Relaxed crystal structures

Co9Al7 (Pm-3m), relaxed in r2SCAN:
{"group": "Pm-3m", "cell": {"a": 5.671}, "sites": [["Co", "1a", 0, 0, 0], ["Co", "8g", 0.2476, 0.2476, 0.2476], ["Al", "1b", 0.5, 0.5, 0.5], ["Al", "3c", 0, 0.5, 0.5], ["Al", "3d", 0.5, 0, 0]]}

Co13Al11 (P4/mmm), relaxed in r2SCAN:
{"group": "P4/mmm", "cell": {"a": 5.705, "c": 8.39}, "sites": [["Co", "1a", 0, 0, 0], ["Co", "8r", 0.247, 0.247, 0.1653], ["Co", "4k", 0.2506, 0.2506, 0.5], ["Al", "1c", 0.5, 0.5, 0], ["Al", "2f", 0, 0.5, 0], ["Al", "2g", 0, 0, 0.334], ["Al", "2h", 0.5, 0.5, 0.3311], ["Al", "4i", 0, 0.5, 0.3332]]}

Co17Al15 (Fm-3m), relaxed in r2SCAN:
{"group": "Fm-3m", "cell": {"a": 11.327}, "sites": [["Co", "4a", 0, 0, 0], ["Co", "32f", 0.1242, 0.1242, 0.1242], ["Co", "32f", 0.3751, 0.3751, 0.3751], ["Al", "4b", 0.5, 0.5, 0.5], ["Al", "8c", 0.25, 0.25, 0.25], ["Al", "24d", 0, 0.25, 0.25], ["Al", "24e", 0.2506, 0, 0]]}

Co15Al13 (R-3), relaxed in r2SCAN:
{"group": "R-3", "cell": {"a": 10.595, "c": 9.812}, "sites": [["Co", "3a", 0, 0, 0], ["Co", "6c", 0, 0, 0.247], ["Co", "18f", 0.1892, 0.9523, 0.9182], ["Co", "18f", 0.1898, 0.9516, 0.4174], ["Al", "3b", 0, 0, 0.5], ["Al", "18f", 0.1913, 0.9527, 0.1672], ["Al", "18f", 0.1902, 0.9525, 0.667]]}

Co17Al15 (P4/mmm), relaxed in r2SCAN:
{"group": "P4/mmm", "cell": {"a": 2.835, "c": 45.114}, "sites": [["Co", "1a", 0, 0, 0], ["Co", "2h", 0.5, 0.5, 0.03], ["Co", "2h", 0.5, 0.5, 0.0947], ["Co", "2h", 0.5, 0.5, 0.1573], ["Co", "2h", 0.5, 0.5, 0.2197], ["Co", "2h", 0.5, 0.5, 0.282], ["Co", "2h", 0.5, 0.5, 0.3442], ["Co", "2h", 0.5, 0.5, 0.4065], ["Co", "2h", 0.5, 0.5, 0.4688], ["Al", "2g", 0, 0, 0.0632], ["Al", "2g", 0, 0, 0.1262], ["Al", "2g", 0, 0, 0.1885], ["Al", "2g", 0, 0, 0.2508], ["Al", "2g", 0, 0, 0.3131], ["Al", "2g", 0, 0, 0.3753], ["Al", "2g", 0, 0, 0.4375], ["Al", "1b", 0, 0, 0.5]]}

Co17Al15 (P4/mmm), relaxed in r2SCAN:
{"group": "P4/mmm", "cell": {"a": 11.325, "c": 2.836}, "sites": [["Co", "1a", 0, 0, 0], ["Co", "4k", 0.1225, 0.1225, 0.5], ["Co", "4k", 0.3749, 0.3749, 0.5], ["Co", "8q", 0.1252, 0.3754, 0.5], ["Al", "1c", 0.5, 0.5, 0], ["Al", "2f", 0, 0.5, 0], ["Al", "4l", 0.2513, 0, 0], ["Al", "4n", 0.2504, 0.5, 0], ["Al", "4j", 0.2501, 0.2501, 0]]}
